Relaxed crystal structures

Sr3Ga2O6 (Cmc21), relaxed in r2SCAN:
{"group": "Cmc2_1", "cell": {"a": 20.014, "b": 5.937, "c": 5.559}, "sites": [["Sr", "4a", 0, 0.306, 0.77], ["Sr", "8b", 0.1809, 0.3177, 0.781], ["Ga", "8b", 0.1104, 0.1821, 0.2868], ["O", "8b", 0.0892, 0.0697, -0.017], ["O", "8b", 0.0818, 0.4211, 0.4603], ["O", "8b", 0.2002, 0.2544, 0.2556]]}
